Relaxed structures: I4/mcm W5Si3(110) on Pnma Pt3Ge2(100)

3 cells of W5Si3(110) on 2 of Pt3Ge2(100), with [1-1-3] along [01-1]; the film is strained by +2.4% and +1.4% in the plane and −1.2% along its normal. The learned potential PET-MAD placed the film on the substrate, for up to three pairs of terminations. DFT then relaxed up to 6 Å on each side of the interface, with the rest of the substrate held and the rest of the film rigid, and the same atoms of each slab alone.

The interface (32 Ge, 48 Pt, 36 Si and 60 W atoms), relaxed in r2SCAN+rVV10:
176
Lattice="6.879 7.5684 0 -6.879 7.5684 0 0 0 38.4" pbc="T T F"
Pt -1.16 1.89 6.882
Pt -3.999 9.457 6.886
Pt -1.16 9.459 6.882
Pt 2.88 9.457 6.886
Ge 0.865 3.503 7.174
Ge -6.018 7.843 7.162
Ge 0.861 7.843 7.162
Ge 0.865 11.072 7.174
Ge -2.585 4.021 7.278
Ge -2.582 7.329 7.283
Ge 4.297 7.329 7.283
Ge -2.585 11.589 7.278
Pt -0.574 5.672 7.522
Pt -0.574 13.24 7.522
Pt -4.572 5.674 7.551
Pt 2.307 5.674 7.551
Pt -0.861 3.375 9.165
Pt 2.561 3.363 9.184
Pt -4.324 7.985 9.18
Pt -0.852 7.973 9.162
Pt 2.555 7.985 9.18
Pt 6.027 7.973 9.162
Pt -0.861 10.944 9.165
Pt 2.561 10.931 9.184
Ge -4.311 5.675 10.139
Ge -0.845 5.675 10.106
Ge 2.568 5.675 10.139
Ge -0.845 13.243 10.106
Ge -2.568 9.456 10.338
Ge 4.311 9.456 10.338
Ge 0.834 1.892 10.38
Ge 0.834 9.46 10.38
Pt -2.567 4.236 11.37
Pt 0.847 4.233 11.388
Pt -6.035 7.118 11.39
Pt -2.567 7.115 11.37
Pt 0.844 7.118 11.39
Pt 4.312 7.115 11.37
Pt -2.566 11.804 11.37
Pt 0.847 11.802 11.388
Pt -2.347 9.445 12.878
Pt 4.542 9.455 12.879
Pt 0.653 1.945 12.962
Pt 0.658 9.49 12.961
Ge -4.29 7.77 13.172
Ge 2.595 7.767 13.169
Ge 2.577 3.549 13.306
Ge -0.903 4.009 13.349
Ge 2.595 11.124 13.26
Ge -0.889 11.561 13.341
Ge -0.834 7.376 13.44
Ge 6.048 7.38 13.429
Pt -2.821 5.7 13.726
Pt 4.063 5.69 13.71
Pt 1.069 5.583 13.768
Pt 1.056 13.147 13.753
Pt -5.713 7.933 15.232
Pt 1.211 7.951 15.249
Pt 4.183 8.067 15.245
Pt -2.606 10.887 15.226
Pt -2.665 3.307 15.25
Pt -2.724 8.079 15.257
Pt 1.389 10.679 15.541
Pt 1.476 3.049 15.682
Ge -0.739 1.887 16.149
Ge 1.129 5.582 16.23
Ge -2.6 5.731 16.196
Ge 4.268 5.735 16.182
Ge -0.73 9.499 16.169
Ge 1.11 13.149 16.221
Pt -0.787 4.214 17.095
Pt 6.15 7.15 17.119
Pt -0.731 7.214 17.103
Pt -0.802 11.847 17.152
Pt -4.194 7.145 17.668
Pt 2.681 7.162 17.662
Pt 2.778 11.966 17.74
Pt 2.818 4.415 17.779
Ge -4.27 9.544 17.827
Ge 2.594 9.559 17.823
Si -0.738 5.718 19.038
Si -0.723 0.846 19.09
W 4.752 5.828 19.142
Si -0.722 10.607 19.128
W 0.67 13.309 19.125
W -2.108 3.164 19.229
W 0.643 3.234 19.203
W -2.121 8.258 19.193
W 0.619 8.252 19.211
W -3.163 5.776 19.997
W 1.695 5.757 19.997
W -5.234 8.266 20.08
W 3.771 8.287 20.062
W -3.1 10.737 20.077
W 1.652 10.801 20.087
Si 1.607 3.229 21.447
W -0.732 4.484 21.403
Si 3.818 5.708 21.422
W -0.743 6.994 21.405
W 6.134 7.011 21.403
W -0.729 12.039 21.404
Si 1.595 13.324 21.418
W -0.735 1.96 21.497
Si 1.605 8.243 21.453
Si -3.069 8.266 21.457
W -0.724 9.517 21.509
Si 3.808 10.818 21.464
W -3.149 5.741 22.776
W 1.686 5.746 22.764
W -5.207 8.264 22.783
W 3.729 8.268 22.782
W -3.146 10.787 22.784
W 1.676 10.789 22.782
Si -0.731 5.74 23.679
Si 6.142 8.222 23.698
Si -0.735 10.836 23.7
W -2.115 3.233 23.795
W 0.659 3.234 23.79
W 4.755 5.743 23.775
W -2.123 8.245 23.798
W 0.655 8.251 23.792
W 0.659 13.314 23.772
Si 2.706 4.48 24.79
Si -4.173 7.003 24.79
Si 2.707 7.004 24.787
Si -4.172 9.526 24.787
Si 2.706 9.525 24.79
Si 2.707 12.049 24.787
W -2.124 5.741 25.779
W 0.656 5.742 25.777
W -6.223 8.265 25.777
W 4.755 8.264 25.779
W -2.124 10.787 25.779
W 0.656 10.787 25.777
Si -0.732 3.219 25.892
Si -0.732 8.265 25.892
Si -0.732 13.31 25.892
W 1.687 3.218 26.802
W -5.192 5.741 26.802
W 3.726 5.742 26.802
W -3.153 8.265 26.802
W 1.687 8.263 26.802
W 3.726 10.788 26.802
W -0.732 1.951 28.096
W -0.734 4.486 28.094
W -0.732 6.997 28.096
W 6.145 7.009 28.094
W -0.734 9.532 28.094
W -0.732 12.043 28.096
Si -3.053 5.739 28.151
Si 1.587 5.739 28.151
Si -5.292 8.262 28.151
Si 3.826 8.261 28.151
Si -3.053 10.784 28.151
Si 1.587 10.784 28.151
W 1.626 3.218 29.522
W 3.785 5.742 29.519
W -3.094 8.265 29.519
W 1.626 8.263 29.522
W 3.785 10.787 29.519
W 1.626 13.309 29.522
Si -0.731 3.22 30.455
W -2.119 5.74 30.455
W 0.657 5.736 30.458
W -6.223 8.259 30.458
Si -0.731 8.265 30.455
W 4.76 8.263 30.455
W -2.119 10.786 30.455
W 0.656 10.781 30.458
Si -0.731 13.311 30.455
Si 2.713 4.48 31.53
Si -4.166 7.003 31.53
Si 2.705 7.003 31.525
Si -4.174 9.526 31.525
Si 2.713 9.526 31.53
Si 2.705 12.049 31.525

The strained slab of I4/mcm W5Si3(110) alone (36 Si and 60 W atoms), relaxed in r2SCAN+rVV10:
96
Lattice="6.879 7.5684 0 -6.879 7.5684 0 0 0 25.6" pbc="T T F"
Si -0.738 5.729 6.523
Si 6.141 8.251 6.523
Si -0.738 10.774 6.523
W -2.025 3.207 6.786
W 0.546 3.206 6.787
W 4.854 5.73 6.786
W -2.025 8.252 6.786
W 0.546 8.252 6.787
W 0.546 13.297 6.787
W -3.147 5.729 7.594
W 1.672 5.729 7.595
W -5.207 8.252 7.595
W 3.732 8.252 7.594
W -3.147 10.775 7.594
W 1.672 10.775 7.595
W -0.738 1.939 8.962
Si 1.597 3.207 8.965
W -0.738 4.473 8.962
Si 3.806 5.729 8.966
W -0.738 6.985 8.962
W 6.141 6.996 8.962
Si -3.073 8.252 8.965
Si 1.597 8.252 8.965
W -0.738 9.519 8.962
Si 3.806 10.775 8.965
W -0.738 12.031 8.962
Si 1.597 13.298 8.965
W -3.143 5.73 10.275
W 1.666 5.729 10.275
W -5.213 8.251 10.275
W 3.736 8.253 10.275
W -3.143 10.776 10.275
W 1.666 10.774 10.275
Si -0.739 5.729 11.217
Si 6.14 8.252 11.217
Si -0.739 10.775 11.217
W -2.137 3.206 11.297
W 0.661 3.206 11.296
W 4.742 5.729 11.297
W -2.137 8.252 11.297
W 0.661 8.252 11.296
W 0.661 13.297 11.296
Si 2.701 4.468 12.304
Si -4.178 6.99 12.304
Si 2.702 6.991 12.3
Si -4.177 9.514 12.3
Si 2.701 9.513 12.304
Si 2.702 12.037 12.3
W -2.129 5.729 13.293
W 0.651 5.729 13.291
W -6.228 8.252 13.291
W 4.75 8.252 13.293
W -2.129 10.774 13.293
W 0.651 10.775 13.291
Si -0.737 3.207 13.405
Si -0.737 8.252 13.405
Si -0.737 13.298 13.405
W 1.681 3.205 14.315
W -5.197 5.728 14.315
W 3.721 5.73 14.316
W -3.158 8.253 14.316
W 1.681 8.251 14.315
W 3.721 10.776 14.316
W -0.738 1.939 15.609
W -0.739 4.474 15.608
W -0.738 6.985 15.609
W 6.139 6.997 15.608
W -0.739 9.519 15.608
W -0.738 12.03 15.609
Si -3.059 5.726 15.664
Si 1.581 5.726 15.664
Si -5.297 8.249 15.664
Si 3.82 8.249 15.664
Si -3.059 10.772 15.664
Si 1.581 10.772 15.664
W 1.621 3.205 17.036
W 3.78 5.729 17.032
W -3.099 8.252 17.032
W 1.621 8.251 17.036
W 3.78 10.775 17.032
W 1.621 13.297 17.036
Si -0.736 3.207 17.969
W -2.124 5.728 17.969
W 0.651 5.723 17.971
W -6.228 8.246 17.971
Si -0.736 8.253 17.969
W 4.755 8.251 17.969
W -2.124 10.773 17.969
W 0.651 10.769 17.971
Si -0.736 13.299 17.969
Si 2.708 4.468 19.044
Si -4.171 6.991 19.044
Si 2.7 6.991 19.038
Si -4.179 9.514 19.038
Si 2.708 9.513 19.044
Si 2.7 12.037 19.038

The interface (32 Ge, 48 Pt, 36 Si and 60 W atoms), relaxed in r2SCAN+rVV10:
176
Lattice="6.879 7.5684 0 -6.879 7.5684 0 0 0 38.4" pbc="T T F"
Pt -2.594 3.316 6.871
Pt 0.875 3.321 6.93
Pt -5.999 8.034 6.934
Pt -2.597 8.036 6.876
Pt 0.88 8.034 6.934
Pt 4.282 8.036 6.876
Pt -2.594 10.885 6.871
Pt 0.875 10.889 6.93
Ge -2.588 5.676 7.513
Ge 4.291 5.676 7.513
Ge 0.859 5.676 7.61
Ge 0.859 13.244 7.61
Ge -0.873 1.891 7.845
Ge -0.873 9.459 7.845
Ge -4.28 9.464 7.889
Ge 2.599 9.464 7.889
Pt -0.902 4.281 8.954
Pt 2.614 4.285 8.975
Pt -4.274 7.067 8.976
Pt -0.9 7.068 8.95
Pt 2.605 7.067 8.976
Pt 5.979 7.068 8.95
Pt -0.902 11.85 8.954
Pt 2.614 11.854 8.975
Pt -1.01 1.892 10.381
Pt -4.133 9.463 10.412
Pt -1.01 9.461 10.381
Pt 2.746 9.463 10.412
Ge 0.864 3.623 10.838
Ge -6.016 7.734 10.836
Ge 0.863 7.734 10.836
Ge 0.864 11.192 10.838
Ge -2.579 3.95 10.919
Ge -2.579 7.405 10.91
Ge 4.3 7.405 10.91
Ge -2.579 11.518 10.919
Pt -0.666 5.679 11.318
Pt -0.666 13.247 11.318
Pt -4.472 5.679 11.352
Pt 2.407 5.679 11.352
Pt -0.876 3.35 12.822
Pt -4.357 8.037 12.794
Pt -0.79 8.028 12.795
Pt 2.586 8.049 12.791
Pt 6.011 8.04 12.773
Pt -0.857 10.913 12.841
Pt 2.579 10.897 12.842
Pt 2.58 3.336 12.86
Ge -4.373 5.646 13.85
Ge -0.767 5.661 13.828
Ge 2.623 5.608 13.886
Ge -0.903 13.197 13.861
Ge 0.825 1.959 14.049
Ge -2.559 9.463 13.959
Ge 4.328 9.5 14.045
Ge 0.878 9.513 14.078
Pt -2.593 7.155 14.805
Pt 4.279 7.133 14.872
Pt -6.114 7.217 14.976
Pt 1.021 7.236 15.044
Pt -2.591 4.221 15.073
Pt 0.877 4.193 15.168
Pt 0.833 11.753 15.158
Pt -2.592 11.524 15.292
Ge -4.334 7.799 16.508
Ge -0.856 7.202 16.557
Pt 4.59 9.424 16.733
Ge 5.958 7.267 16.849
Ge 2.585 7.985 16.86
Pt -2.338 9.19 17.042
Ge 2.448 11.376 17.011
Ge 2.366 3.434 17.061
Ge -0.764 3.987 17.082
Ge -0.67 11.178 17.054
Pt -2.853 5.841 17.239
Pt 3.951 5.881 17.233
Pt 1.011 5.944 17.717
Pt 1.048 13.498 17.702
Pt 0.721 1.412 17.754
Pt 0.522 8.968 17.794
Si 4.254 7.438 19.145
W -4.01 7.562 19.148
W 2.906 9.912 19.11
W -1.282 2.422 19.225
Si -2.615 4.751 19.227
W -1.302 7.347 19.172
Si -2.64 10.082 19.176
W -1.237 12.501 19.199
W 2.858 4.812 19.315
W 6.686 7.433 19.997
W 1.796 7.498 19.996
W 1.825 2.423 20.093
W -0.175 4.888 20.071
W -0.241 10.062 20.09
W 1.824 12.473 20.091
W -2.637 6.174 21.44
Si -4.953 7.447 21.432
Si -0.308 7.463 21.427
W -2.622 8.726 21.443
Si 1.933 9.99 21.421
Si -0.306 2.374 21.485
W -2.624 3.657 21.528
Si 1.899 4.99 21.529
W 4.226 6.201 21.473
W 4.249 8.704 21.479
W -2.644 11.234 21.541
Si -0.319 12.526 21.468
W 1.837 2.41 22.798
W -0.242 4.928 22.796
W 6.665 7.45 22.776
W 1.823 7.466 22.771
W -0.211 9.99 22.782
W 1.827 12.489 22.778
Si -2.644 4.973 23.725
Si 4.241 7.446 23.722
Si -2.631 9.925 23.729
W -1.246 2.397 23.824
W 2.853 4.935 23.837
W -4.029 7.452 23.793
W -1.24 7.463 23.79
W 2.841 9.973 23.808
W -1.236 12.507 23.824
Si 0.804 1.149 24.806
Si 0.803 3.671 24.809
Si 0.804 6.195 24.806
Si 0.803 8.717 24.809
Si 0.804 11.24 24.806
Si 0.803 13.762 24.809
W -4.027 4.932 25.798
W -1.247 4.933 25.796
W 2.852 7.455 25.798
W 5.632 7.456 25.796
W -4.027 9.978 25.798
W -1.247 9.979 25.796
Si 4.244 4.933 25.91
Si -2.635 7.456 25.91
Si 4.244 9.979 25.91
W -0.216 2.409 26.82
W 1.823 4.934 26.821
W -5.056 7.456 26.821
W -0.216 7.455 26.82
W 1.823 9.979 26.821
W -0.216 12.5 26.82
W -2.637 3.677 28.113
W -2.635 6.188 28.114
W 4.242 6.2 28.113
W -2.637 8.723 28.113
W 4.244 8.711 28.114
W -2.635 11.234 28.114
Si 1.923 2.407 28.169
Si -0.316 4.93 28.169
Si 1.923 7.452 28.169
Si 6.563 7.453 28.169
Si -0.316 9.976 28.169
Si 1.923 12.498 28.169
W -0.277 2.409 29.541
W 1.882 4.933 29.537
W -4.997 7.456 29.537
W -0.277 7.455 29.541
W 1.882 9.979 29.537
W -0.277 12.5 29.541
W -4.021 4.931 30.474
W -1.246 4.927 30.476
Si 4.245 4.934 30.474
W 5.633 7.45 30.476
Si -2.634 7.456 30.474
W 2.858 7.454 30.474
W -4.021 9.977 30.474
W -1.246 9.972 30.476
Si 4.245 9.979 30.474
Si 0.802 1.149 31.543
Si 0.81 3.671 31.549
Si 0.802 6.194 31.543
Si 0.81 8.717 31.549
Si 0.802 11.24 31.543
Si 0.81 13.762 31.549

The interface (32 Ge, 48 Pt, 36 Si and 60 W atoms), relaxed in r2SCAN+rVV10:
176
Lattice="6.879 7.5684 0 -6.879 7.5684 0 0 0 38.4" pbc="T T F"
Pt -1.16 1.89 6.661
Pt -3.999 9.457 6.666
Pt -1.16 9.459 6.661
Pt 2.88 9.457 6.666
Ge -6.018 7.843 6.941
Ge 0.861 7.843 6.941
Ge 0.865 3.503 6.953
Ge 0.865 11.072 6.953
Ge -2.585 4.021 7.057
Ge -2.582 7.329 7.063
Ge 4.297 7.329 7.063
Ge -2.585 11.589 7.057
Pt -4.572 5.674 7.33
Pt -0.574 5.672 7.301
Pt 2.307 5.674 7.33
Pt -0.574 13.24 7.301
Pt -0.861 3.375 8.944
Pt -0.852 7.973 8.941
Pt 6.027 7.973 8.941
Pt -0.861 10.944 8.944
Pt 2.561 3.363 8.963
Pt -4.324 7.985 8.959
Pt 2.555 7.985 8.959
Pt 2.561 10.931 8.963
Ge -4.311 5.675 9.918
Ge -0.845 5.675 9.885
Ge 2.568 5.675 9.918
Ge -0.845 13.243 9.885
Ge -2.568 9.456 10.117
Ge 4.311 9.456 10.117
Ge 0.834 1.892 10.16
Ge 0.834 9.46 10.16
Pt -2.567 4.236 11.149
Pt -2.567 7.115 11.149
Pt 4.312 7.115 11.149
Pt -2.566 11.804 11.149
Pt 0.847 4.233 11.167
Pt -6.035 7.118 11.17
Pt 0.844 7.118 11.17
Pt 0.847 11.802 11.167
Pt -2.328 9.457 12.626
Pt 0.669 9.461 12.733
Pt 4.545 9.461 12.739
Pt 0.627 1.893 12.771
Ge 2.563 3.604 13.011
Ge -4.298 7.776 12.999
Ge 2.61 7.772 13.025
Ge 2.627 11.114 13.03
Ge -0.897 4.029 13.127
Ge -0.857 7.348 13.127
Ge 5.975 7.339 13.113
Ge -0.874 11.568 13.09
Pt -2.828 5.639 13.531
Pt 4.059 5.715 13.542
Pt 1.079 13.23 13.45
Pt 1.052 5.681 13.566
Pt -2.59 10.888 14.943
Pt -2.636 8.037 14.957
Pt 0.308 0.476 15.221
Pt 0.315 3.353 15.212
Pt 1.339 8.016 15.184
Pt 1.307 10.874 15.186
Pt -2.613 3.367 15.273
Pt 4.256 8.001 15.269
Ge 0.829 13.255 15.813
Ge -4.54 9.394 15.953
Ge -0.704 9.518 15.972
Ge 4.269 5.613 16.084
Ge 0.864 5.667 16.087
Ge -2.65 5.755 16.089
Ge -1.104 1.9 16.748
Ge 2.733 9.463 16.742
Pt 2.501 4.025 16.994
Pt -4.512 7.149 17.049
Pt -0.805 7.283 16.963
Pt -0.729 11.791 17.016
Pt -1.035 4.494 17.715
Pt 2.678 6.848 17.72
Pt 5.846 7.019 17.697
Pt 2.679 11.903 17.696
Si 0.892 3.193 18.524
Si 0.747 8.156 18.526
Si 0.819 13.236 18.461
W -1.149 1.9 19.408
W 2.791 9.443 19.405
Si -2.619 9.453 19.448
Si -2.638 4.345 19.481
Si 4.284 6.997 19.483
W 2.877 4.459 19.572
W -1.234 6.885 19.562
W -3.93 6.957 19.567
W -1.301 11.946 19.557
W -4.982 9.376 20.421
W -0.257 9.537 20.422
W -0.121 14.552 20.449
W -0.158 4.471 20.479
W 1.8 6.873 20.482
W 1.764 11.924 20.452
Si -0.318 1.889 21.762
W -2.613 3.152 21.757
Si 1.957 4.407 21.839
W -2.641 5.653 21.805
W 4.278 5.691 21.805
Si -4.927 6.913 21.834
Si -0.322 6.929 21.834
W -2.607 8.204 21.83
W 4.255 8.192 21.757
Si 1.961 9.453 21.761
W -2.631 10.708 21.83
Si -0.317 12.004 21.831
W -0.223 4.401 23.138
W 1.86 6.945 23.136
W -5.04 9.445 23.111
W -0.198 9.469 23.111
W 1.87 11.969 23.126
W -0.234 14.51 23.129
Si -2.618 4.362 24.047
Si 4.256 6.983 24.047
Si -2.62 9.455 24.063
W -1.228 1.887 24.157
W 2.871 4.413 24.156
W -4.008 6.936 24.156
W -1.228 6.932 24.157
W 2.871 9.458 24.156
W -1.228 11.978 24.157
Si 0.82 3.15 25.145
Si 0.821 5.673 25.141
Si -6.058 8.196 25.141
Si 0.82 8.195 25.145
Si 0.821 10.719 25.141
Si 0.82 13.241 25.145
W -4.01 4.411 26.133
W -1.23 4.412 26.131
W 2.869 6.934 26.133
W 5.649 6.934 26.131
W -4.01 9.457 26.133
W -1.23 9.457 26.131
Si -2.618 6.935 26.246
Si 4.261 9.457 26.246
Si -2.618 11.98 26.246
W -0.202 1.885 27.159
W 1.843 4.414 27.161
W -5.036 6.937 27.161
W -0.202 6.93 27.159
W 1.843 9.46 27.161
W -0.202 11.976 27.159
W -2.648 3.144 28.462
Si -0.297 4.418 28.478
W -2.595 5.676 28.463
W 4.231 5.667 28.462
Si 1.934 6.917 28.479
W -2.648 8.19 28.462
W 4.284 8.198 28.463
Si -4.944 9.44 28.479
Si -0.297 9.463 28.478
W -2.595 10.721 28.463
Si 1.934 11.963 28.479
Si -0.297 14.509 28.478
W -0.226 2.022 29.886
W 1.865 4.275 29.885
W -5.014 6.797 29.885
W -0.226 7.067 29.886
W 1.865 9.32 29.885
W -0.226 12.113 29.886
W -1.23 4.436 30.74
W 2.879 6.901 30.738
W 5.649 6.959 30.74
W -4 9.424 30.738
W -1.23 9.482 30.74
W 2.879 11.947 30.738
Si -2.615 6.935 30.843
Si 4.263 9.458 30.843
Si -2.615 11.98 30.843
Si 0.82 5.674 31.732
Si -6.059 8.197 31.732
Si 0.82 10.72 31.732

The strained slab of I4/mcm W5Si3(110) alone (36 Si and 60 W atoms), relaxed in r2SCAN+rVV10:
96
Lattice="6.879 7.5684 0 -6.879 7.5684 0 0 0 26.88" pbc="T T F"
Si 0.812 3.153 6.886
Si 0.811 8.198 6.886
Si 0.812 13.244 6.885
Si -2.629 4.413 7.684
Si 4.251 6.938 7.684
Si -2.628 9.46 7.685
W -1.242 1.933 7.879
W 2.866 4.372 7.88
W -4.013 6.894 7.88
W -1.242 6.979 7.879
W 2.866 9.417 7.88
W -1.242 12.025 7.879
W -0.206 4.567 8.717
W 1.828 6.784 8.717
W -5.051 9.305 8.717
W -0.205 9.613 8.717
W 1.827 11.829 8.717
W -0.205 14.658 8.717
Si -0.314 1.878 10.122
W -2.579 3.166 10.083
Si 1.937 4.426 10.122
W -2.678 5.661 10.082
W 4.3 5.689 10.082
Si -4.942 6.949 10.123
Si -0.314 6.922 10.122
W -2.578 8.212 10.082
W 4.202 8.184 10.082
Si 1.937 9.471 10.122
W -2.677 10.707 10.082
Si -0.315 11.969 10.122
W -0.224 4.425 11.418
W 1.846 6.926 11.419
W -5.033 9.448 11.418
W -0.224 9.471 11.418
W 1.846 11.971 11.419
W -0.224 14.516 11.418
Si -2.629 4.414 12.341
Si 4.25 6.937 12.341
Si -2.629 9.459 12.341
W -1.238 1.89 12.452
W 2.861 4.416 12.451
W -4.018 6.938 12.451
W -1.238 6.935 12.452
W 2.861 9.461 12.451
W -1.238 11.981 12.452
Si 0.811 3.152 13.439
Si 0.811 5.676 13.436
Si -6.068 8.199 13.436
Si 0.811 8.198 13.439
Si 0.811 10.722 13.436
Si 0.811 13.244 13.439
W -1.239 4.414 14.427
W 2.86 6.936 14.428
W 5.64 6.937 14.427
W -4.019 9.459 14.428
W -1.239 9.46 14.427
W 2.86 11.982 14.428
Si -2.628 6.937 14.541
Si 4.251 9.46 14.541
Si -2.628 11.983 14.541
W -0.211 1.888 15.454
W 1.834 4.417 15.456
W -5.045 6.94 15.456
W -0.211 6.933 15.454
W 1.834 9.463 15.456
W -0.211 11.979 15.454
W -2.657 3.147 16.757
Si -0.307 4.42 16.773
W -2.604 5.678 16.758
W 4.222 5.67 16.757
Si 1.925 6.92 16.774
W -2.657 8.193 16.757
W 4.275 8.201 16.758
Si -4.954 9.443 16.774
Si -0.307 9.466 16.773
W -2.604 10.724 16.758
Si 1.925 11.966 16.774
Si -0.307 14.511 16.773
W -0.235 2.025 18.181
W 1.856 4.277 18.18
W -5.023 6.8 18.18
W -0.235 7.07 18.181
W 1.856 9.323 18.18
W -0.235 12.116 18.181
W -1.24 4.439 19.035
W 2.869 6.904 19.034
W 5.639 6.962 19.035
W -4.01 9.427 19.034
W -1.24 9.485 19.035
W 2.869 11.95 19.034
Si -2.625 6.938 19.138
Si 4.254 9.46 19.138
Si -2.625 11.983 19.138
Si 0.811 5.677 20.027
Si -6.068 8.2 20.027
Si 0.811 10.723 20.027
